Relaxed structures from a DFT study of amorphous HfSi; melt-quenched

They can include metastable forms, forms that only their symmetry keeps from distorting, and reference structures, such as a clean host or a free molecule. Many lattices were held, and may come from another functional. Learned potentials proposed many of the starting structures, and made any amorphous part.

A cell of the glass (70 Hf and 70 Si atoms), relaxed in PBEsol with its volume free:
140
Lattice="13.4651 0 0 0 13.4651 0 0 0 13.4651" pbc="T T T"
Hf 1.511 7.063 0.04
Hf 12.001 5.434 0.157
Si 5.074 11.574 0.16
Si 11.123 13.199 0.184
Hf 0.296 0.808 0.329
Si 3.609 5.457 0.31
Hf 8.969 5.966 0.306
Si 10.393 10.897 0.308
Si 11.163 2.236 0.356
Si 0.491 9.576 0.472
Si 6.463 9.506 0.625
Hf 1.716 3.567 0.693
Si 1.207 11.905 0.925
Si 8.335 3.325 0.998
Hf 6.129 4.967 1.075
Hf 4.563 7.724 1.116
Hf 3.075 10.069 1.236
Si 12.634 7.671 1.432
Hf 3.45 13.218 1.5
Si 10.168 8.118 1.59
Si 10.395 4.194 1.794
Si 4.024 3.524 1.853
Si 8.142 12.879 2.027
Hf 6.39 1.523 2.1
Si 0.514 5.557 2.083
Hf 12.333 11.379 2.237
Hf 7.609 7.823 2.285
Si 1.619 1.466 2.535
Hf 12.745 3.078 2.471
Hf 9.709 1.548 2.645
Hf 6.15 11.1 2.587
Hf 9.38 10.587 2.849
Si 12.337 0.495 2.941
Hf 3.067 5.993 3.02
Hf 1.127 8.458 3.11
Hf 8.238 4.764 3.336
Hf 11.479 6.127 3.325
Si 5.677 6.338 3.338
Si 3.989 1.677 3.352
Si 1.314 11.466 3.408
Si 11.821 8.931 3.451
Si 3.671 11.185 3.645
Si 5.187 13.127 3.771
Si 10.567 12.694 4.072
Hf 2.151 3.476 4.245
Si 10.649 3.665 4.163
Hf 5.346 3.841 4.168
Hf 4.687 8.708 4.162
Si 7.618 2.198 4.383
Si 0.569 5.923 4.425
Si 7.266 9.497 4.36
Si 0.291 1.636 4.665
Hf 9.658 8.193 4.799
Hf 7.809 13.008 4.806
Hf 2.534 13.446 4.769
Si 7.321 6.938 4.969
Si 0.097 9.945 5.02
Si 2.597 7.635 5.387
Hf 13.143 12.612 5.388
Hf 10.117 1.46 5.609
Si 8.94 10.647 5.633
Hf 5.217 1.352 5.696
Hf 5.409 11.279 5.732
Hf 12.71 3.913 5.791
Si 7.424 4.275 5.794
Si 11.353 10.145 5.766
Hf 9.836 5.446 6.033
Hf 12.405 7.555 6.004
Hf 2.484 10.367 6.01
Hf 4.934 6.168 6.201
Si 3.709 3.699 6.435
Hf 1.751 5.546 6.771
Si 10.976 12.402 6.789
Si 12.293 1.451 6.946
Si 7.739 1.598 6.94
Hf 7.296 8.662 7.05
Si 4.557 8.855 6.965
Si 3.797 12.855 7.088
Hf 1.447 1.921 7.165
Si 7.501 11.386 7.411
Si 1.47 12.555 7.427
Si 7.492 6.018 7.554
Si 1.248 8.137 7.623
Hf 13.305 10.354 7.715
Si 12.006 5.431 7.83
Si 3.919 1.809 7.946
Hf 6.063 3.483 7.873
Hf 10.121 10.136 8.097
Si 3.569 7.052 8.37
Hf 9.139 13.319 8.387
Hf 6.008 0.044 8.495
Hf 10.223 3.042 8.456
Si 0.737 4.119 8.655
Hf 9.806 6.537 8.756
Hf 12.684 13.072 8.934
Si 12.745 2.271 9.131
Si 5.623 5.857 9.061
Hf 3.438 4.372 9.196
Hf 12.289 7.814 9.308
Si 5.63 8.624 9.281
Hf 3.076 9.604 9.305
Si 8.132 4.576 9.491
Hf 2.942 13.404 9.619
Hf 1.49 6.498 9.841
Hf 7.656 10.536 9.952
Si 1.045 11.398 9.991
Si 4.648 2.036 10.091
Si 12.057 10.387 10.132
Si 4.905 11.596 10.114
Hf 7.212 2.323 10.435
Hf 12.174 4.564 10.407
Si 9.894 8.902 10.442
Si 9.557 1.285 10.521
Hf 7.565 7.201 10.491
Hf 1.402 2.572 10.794
Si 7.73 13.142 10.804
Si 0.844 0.023 11.224
Hf 0.746 9.106 11.161
Hf 10.105 11.913 11.211
Hf 11.893 1.187 11.439
Si 10.384 6.534 11.439
Hf 4.511 6.577 11.363
Si 13.104 6.697 11.621
Hf 5.498 9.57 11.734
Hf 9.547 3.777 11.809
Si 6.826 4.826 11.827
Si 2.276 4.926 11.814
Hf 5.404 0.187 12.026
Hf 2.802 11.592 12.061
Si 3.117 8.779 12.242
Hf 4.355 3.314 12.382
Hf 12.874 11.604 12.408
Si 2.835 0.999 12.511
Si 13.077 3.277 12.64
Hf 11.7 8.748 12.636
Hf 8.75 8.962 12.836
Si 6.652 2.438 13.04
Si 6.683 7.238 13.047
Hf 8.815 0.992 13.122
Hf 7.716 11.687 13.174

A cell of the glass (70 Hf and 70 Si atoms), relaxed in PBEsol with its volume free:
140
Lattice="13.4761 0 0 0 13.4761 0 0 0 13.4761" pbc="T T T"
Hf 4.523 0.621 0.075
Hf 8.59 8.341 0.53
Hf 0.92 10.927 0.461
Hf 7.632 0.679 0.747
Si 5.928 8.15 0.744
Hf 10.322 5.597 0.836
Hf 3.728 4.173 0.887
Hf 6.648 5.417 0.877
Si 3.515 11.805 0.956
Si 1.451 8.504 1.163
Hf 10.686 1.978 1.312
Hf 0.463 5.919 1.341
Hf 12.196 8.727 1.34
Hf 12.235 12.471 1.355
Si 10.064 10.307 1.68
Si 8.332 3.247 1.893
Hf 3.647 7.235 2.03
Si 5.653 12.669 1.988
Si 9.65 12.951 2.012
Si 3.145 1.977 2.061
Si 5.05 9.924 2.089
Hf 0.511 2.05 2.165
Si 12.133 4.048 2.314
Si 1.403 12.837 2.254
Si 8.374 6.377 2.467
Hf 5.769 2.27 2.634
Hf 7.713 11.075 2.692
Si 11.798 6.618 3.093
Hf 2.591 10.388 3.053
Si 5.281 5.12 3.243
Si 2.259 5.317 3.212
Si 13.439 10.581 3.18
Si 11.421 0.395 3.425
Hf 6.265 7.785 3.425
Hf 9.661 8.406 3.461
Hf 0.885 7.81 3.701
Hf 3.598 0.121 3.805
Hf 9.941 4.62 3.798
Hf 8.744 1.296 3.943
Hf 10.946 11.375 3.885
Si 6.412 13.272 4.19
Hf 0.009 4.958 4.541
Hf 3.546 3.407 4.553
Si 3.581 8.299 4.622
Hf 5.045 10.714 4.676
Hf 0.312 12.926 4.675
Si 1.168 2.172 4.767
Hf 11.951 2.428 4.755
Si 12.1 9.037 4.785
Si 6.622 3.513 4.881
Si 8.128 6.473 4.875
Si 7.641 9.467 4.923
Si 8.599 12.242 5.178
Si 5.237 1.585 5.604
Hf 10.784 6.89 5.73
Si 2.699 12.006 5.676
Hf 5.482 5.897 5.993
Hf 2.276 6.3 5.963
Hf 9.945 10.035 6.094
Si 11.453 4.485 6.184
Si 13.415 7.459 6.239
Si 5.76 8.489 6.193
Si 9.649 2.047 6.329
Hf 1.66 9.635 6.319
Hf 11.091 13.324 6.314
Si 12.484 10.969 6.369
Hf 8.632 4.512 6.477
Si 5.058 12.691 6.522
Si 13.373 1.202 6.723
Hf 2.758 1.267 6.874
Hf 7.346 0.566 7.036
Si 3.478 4.228 7.067
Hf 6.985 10.729 7.105
Hf 0.863 3.529 7.191
Si 4.362 10.169 7.313
Hf 8.115 7.678 7.42
Si 9.105 12.078 7.624
Hf 5.829 3.383 7.69
Si 3.708 7.693 7.8
Hf 0.733 12.444 7.854
Hf 11.644 8.566 8.006
Hf 12.811 5.671 8.178
Si 3.261 12.409 8.18
Si 8.24 2.684 8.331
Hf 11.141 3.074 8.329
Si 10.139 6.038 8.309
Si 2.127 5.511 8.64
Si 9.281 9.785 8.576
Si 4.852 1.107 8.67
Hf 1.078 7.828 8.788
Si 12.261 0.463 8.879
Si 5.486 5.962 8.949
Hf 11.319 11.45 8.898
Hf 9.682 0.635 9.035
Si 0.085 10.199 9.234
Hf 2.739 10.111 9.407
Hf 5.509 11.917 9.361
Si 1.022 1.466 9.478
Hf 3.249 3.264 9.525
Si 7.048 9.401 9.478
Hf 8.038 5.059 9.552
Si 13.23 3.553 10.011
Hf 8.397 11.834 10.21
Si 12.202 7.328 10.332
Si 9.387 2.901 10.354
Hf 9.464 7.812 10.396
Hf 6.688 1.741 10.536
Hf 3.523 7.096 10.545
Hf 3.113 0.204 10.559
Si 4.98 9.601 10.777
Hf 10.908 5.013 10.914
Hf 0.774 5.687 11.113
Hf 0.037 12.676 11.122
Hf 11.622 1.794 11.222
Si 10.808 12.645 11.204
Hf 5.76 4.722 11.391
Hf 6.524 7.659 11.576
Si 2.128 11.176 11.701
Si 9.034 0.747 11.802
Si 4.287 2.488 11.791
Si 3.097 4.647 11.833
Hf 0.524 8.862 11.835
Si 8.258 9.714 11.767
Si 4.395 11.811 11.863
Si 6.647 12.973 11.921
Hf 1.549 2.383 12.111
Si 8.469 5.924 12.18
Si 10.898 8.704 12.444
Hf 8.713 3.346 12.73
Si 11.977 10.84 12.694
Si 12.335 6.589 12.765
Si 4.573 6.5 13.029
Si 2.235 6.932 12.991
Hf 12.587 3.848 13.097
Hf 3.598 9.343 13.134
Hf 9.232 11.714 13.155
Si 1.809 13.388 13.18
Hf 6.318 10.752 13.278
Si 12.972 1.126 13.351
Si 6.127 2.884 13.404

A cell of the glass (70 Hf and 70 Si atoms), relaxed in PBEsol with its volume free:
140
Lattice="13.4706 0 0 0 13.4706 0 0 0 13.4706" pbc="T T T"
Hf 4.568 0.589 0.035
Hf 0.901 10.958 0.444
Hf 8.571 8.331 0.55
Hf 7.636 0.678 0.744
Hf 10.324 5.626 0.812
Si 5.908 8.146 0.762
Hf 3.745 4.148 0.914
Hf 6.641 5.422 0.884
Si 3.494 11.832 0.99
Si 1.427 8.533 1.156
Hf 10.671 1.991 1.326
Hf 0.447 5.935 1.315
Hf 12.16 8.728 1.276
Hf 12.189 12.468 1.344
Si 10.036 10.284 1.721
Si 8.301 3.236 1.891
Si 3.116 1.899 1.981
Hf 3.615 7.24 2.032
Si 5.675 12.655 1.973
Si 9.621 12.954 2.045
Si 5.025 9.913 2.099
Hf 0.497 2.102 2.193
Si 1.373 12.877 2.233
Si 12.115 4.075 2.307
Si 8.374 6.377 2.465
Hf 5.749 2.242 2.622
Hf 7.702 11.048 2.745
Si 11.801 6.619 3.072
Hf 2.566 10.412 3.053
Si 2.235 5.306 3.191
Si 13.414 10.582 3.151
Si 5.275 5.1 3.256
Si 11.422 0.41 3.423
Hf 6.249 7.759 3.442
Hf 9.674 8.389 3.477
Hf 0.862 7.823 3.692
Hf 3.611 0.087 3.771
Hf 9.938 4.622 3.776
Hf 10.949 11.382 3.892
Hf 8.723 1.341 3.97
Si 6.416 13.22 4.186
Hf 3.521 3.377 4.514
Hf 0 4.962 4.55
Si 3.547 8.327 4.603
Hf 5.028 10.677 4.69
Hf 0.315 12.936 4.673
Si 1.129 2.202 4.783
Hf 11.891 2.435 4.788
Si 6.665 3.477 4.844
Si 12.133 9.072 4.84
Si 8.137 6.44 4.86
Si 7.646 9.408 4.945
Si 8.632 12.277 5.192
Si 5.244 1.558 5.548
Hf 10.814 6.898 5.712
Si 2.692 12.013 5.674
Hf 2.298 6.304 5.934
Hf 5.536 5.851 6.002
Hf 9.956 10.061 6.098
Si 11.442 4.501 6.185
Si 13.436 7.451 6.24
Si 5.765 8.449 6.222
Hf 1.678 9.645 6.341
Hf 11.112 13.307 6.341
Si 9.619 1.988 6.389
Si 12.515 10.977 6.399
Hf 8.652 4.48 6.451
Si 5.056 12.667 6.503
Si 13.364 1.218 6.722
Hf 2.777 1.276 6.865
Si 3.486 4.228 7.031
Hf 7.32 0.548 7.065
Hf 6.993 10.725 7.089
Hf 0.88 3.524 7.223
Hf 8.194 7.705 7.338
Si 4.381 10.146 7.326
Hf 5.818 3.331 7.643
Si 9.108 12.079 7.643
Si 3.727 7.674 7.801
Hf 0.76 12.492 7.878
Hf 11.644 8.564 7.996
Hf 12.812 5.668 8.168
Si 3.289 12.417 8.172
Si 8.218 2.677 8.336
Hf 11.126 3.082 8.323
Si 10.138 6.013 8.284
Si 2.145 5.518 8.619
Si 9.297 9.791 8.58
Si 4.856 1.098 8.685
Hf 1.091 7.824 8.781
Si 12.264 0.492 8.9
Si 5.317 5.764 8.945
Hf 11.334 11.458 8.914
Hf 9.678 0.638 9.059
Si 0.12 10.204 9.133
Hf 2.759 10.118 9.413
Hf 5.531 11.894 9.357
Si 1.076 1.506 9.45
Hf 3.32 3.312 9.531
Hf 7.998 5.07 9.513
Si 7.068 9.367 9.464
Si 13.204 3.545 10.015
Hf 8.407 11.814 10.223
Si 9.361 2.921 10.343
Si 12.193 7.319 10.303
Hf 9.438 7.789 10.366
Hf 3.525 7.087 10.545
Hf 3.125 0.207 10.553
Hf 6.681 1.733 10.562
Si 4.993 9.577 10.772
Hf 10.889 5.019 10.896
Hf 0.779 5.689 11.08
Hf 0.046 12.722 11.13
Si 10.808 12.645 11.221
Hf 11.585 1.805 11.252
Hf 5.753 4.724 11.424
Hf 6.516 7.661 11.611
Si 2.118 11.188 11.69
Si 9.018 0.73 11.815
Si 4.282 2.497 11.805
Hf 0.515 8.877 11.795
Si 8.277 9.692 11.78
Si 4.397 11.777 11.841
Si 3.076 4.653 11.873
Si 6.657 12.945 11.915
Hf 1.546 2.385 12.11
Si 8.451 5.909 12.16
Si 10.834 8.749 12.405
Si 11.98 10.854 12.645
Hf 8.716 3.343 12.729
Si 12.322 6.606 12.722
Si 4.547 6.496 13.043
Si 2.209 6.968 12.966
Hf 12.58 3.861 13.086
Hf 3.587 9.359 13.133
Hf 9.25 11.685 13.179
Si 1.858 13.391 13.16
Hf 6.321 10.738 13.283
Si 12.975 1.138 13.368
Si 6.137 2.881 13.412

A cell of the glass (70 Hf and 70 Si atoms), relaxed in PBEsol with its volume free:
140
Lattice="13.4751 0 0 0 13.4751 0 0 0 13.4751" pbc="T T T"
Si 2.245 2.749 0.127
Hf 11.728 4.743 0.115
Si 9.978 10.123 0.249
Hf 1.939 8.428 0.289
Hf 5.237 9.083 0.406
Hf 4.286 1.171 0.549
Hf 6.655 6.42 0.542
Si 13.048 6.944 0.524
Hf 1.265 0.276 0.569
Hf 1.522 5.242 0.736
Si 0.021 2.922 0.965
Hf 10.152 7.452 1.017
Hf 3.127 11.145 1.025
Si 0.487 10.743 1.188
Hf 9.17 1.002 1.323
Si 3.908 6.725 1.489
Hf 4.376 4.059 1.61
Hf 6.094 12.556 1.701
Si 11.735 0.154 2.038
Si 6.504 2.025 1.961
Hf 9.412 4.536 2.086
Si 12.345 8.495 2.218
Hf 7.833 9.494 2.213
Si 8.697 11.994 2.315
Si 6.811 4.566 2.544
Hf 11.294 10.911 2.497
Si 3.215 13.282 2.479
Si 1.103 7.302 2.581
Si 5.16 10.411 2.574
Hf 2.09 2.357 2.798
Si 7.899 6.852 2.826
Hf 11.986 2.534 3.125
Hf 12.357 5.923 3.191
Hf 0.567 12.67 3.186
Hf 3.281 8.623 3.401
Si 7.652 0.491 3.513
Hf 2.615 5.341 3.691
Si 9.221 2.437 3.775
Hf 5.081 1.162 3.949
Hf 5.404 6.508 3.885
Hf 0.546 9.796 3.876
Si 9.874 6.588 4.001
Si 0.524 3.925 4.295
Si 4.661 3.832 4.389
Si 5.748 9.191 4.353
Hf 10.204 13.358 4.408
Si 9.341 10.656 4.451
Hf 3.69 11.4 4.522
Hf 6.876 11.634 4.526
Si 10.558 4.372 4.612
Si 2.652 0.377 4.655
Hf 11.172 8.755 4.72
Si 0.37 1.329 4.762
Hf 7.888 4.892 5.019
Si 12.31 11.542 5.074
Hf 8.051 8.358 5.272
Si 2.546 7.179 5.55
Si 13.401 7.33 5.457
Si 11.575 2.023 5.791
Si 6.455 2.644 5.855
Hf 2.515 2.603 5.972
Si 6.974 0.297 6.075
Si 2.088 9.644 6.063
Si 1.538 5.029 6.229
Hf 1.26 12.394 6.37
Hf 9.002 2.076 6.499
Hf 12.439 4.813 6.46
Si 6.294 6.58 6.539
Hf 4.548 8.612 6.541
Hf 4.4 0.212 6.71
Si 8.928 12.373 6.737
Hf 3.991 5.346 6.947
Si 9.807 4.489 7.048
Hf 12.991 9.735 7
Si 0.169 1.784 7.114
Si 8.715 6.636 7.185
Si 3.716 11.18 7.218
Hf 11.586 13.078 7.218
Si 11.771 7.344 7.33
Si 4.745 2.912 7.44
Hf 6.498 11.458 7.65
Hf 1.151 7.109 7.879
Si 6.917 8.802 7.856
Hf 9.654 9.01 7.966
Hf 7.058 4.496 8.056
Si 2.101 0.643 8.317
Hf 6.856 1.249 8.613
Hf 11.616 2.809 8.585
Hf 1.496 3.718 8.715
Si 9.661 0.865 8.759
Si 11.389 10.846 8.796
Si 0.148 11.884 8.823
Hf 1.985 9.881 8.861
Si 4.715 9.744 8.968
Si 4.187 1.422 9.119
Si 9.042 3.201 9.168
Si 12.87 5.354 9.244
Hf 5.238 7.096 9.248
Hf 10.26 5.921 9.296
Si 0.21 1.455 9.596
Si 2.879 5.972 9.613
Hf 9.119 11.853 9.612
Hf 4.022 12.295 9.699
Si 7.965 7.291 9.757
Hf 12.443 8.409 9.76
Hf 4.63 3.928 9.92
Hf 11.679 13.363 10.213
Si 6.73 12.529 10.307
Si 7.084 3.244 10.53
Hf 6.92 9.825 10.487
Hf 2.49 1.495 11.119
Si 10.732 3.681 11.172
Hf 9.752 8.84 11.157
Si 1.133 8.884 11.234
Si 11.453 10.885 11.174
Hf 5.484 1.137 11.331
Si 2.323 4.256 11.317
Si 6.398 5.523 11.28
Hf 8.688 1.359 11.351
Hf 0.654 6.329 11.448
Hf 3.682 9.539 11.439
Hf 0.953 11.495 11.454
Hf 13.428 3.252 11.593
Si 5.834 7.815 11.723
Si 0.06 0.535 11.838
Si 11.401 6.885 11.918
Hf 8.964 5.698 12.101
Si 10.045 12.901 12.224
Hf 3.929 6.176 12.299
Si 3.246 12.713 12.288
Si 5.306 11.492 12.4
Si 4.274 3.32 12.458
Hf 12.432 9.254 12.946
Hf 7.916 11.627 12.884
Si 7.884 8.707 13.022
Hf 11.492 1.621 13.139
Si 9.444 3.258 13.192
Hf 6.809 3.5 13.238
Si 6.961 0.754 13.367
Hf 12.194 12.214 13.379
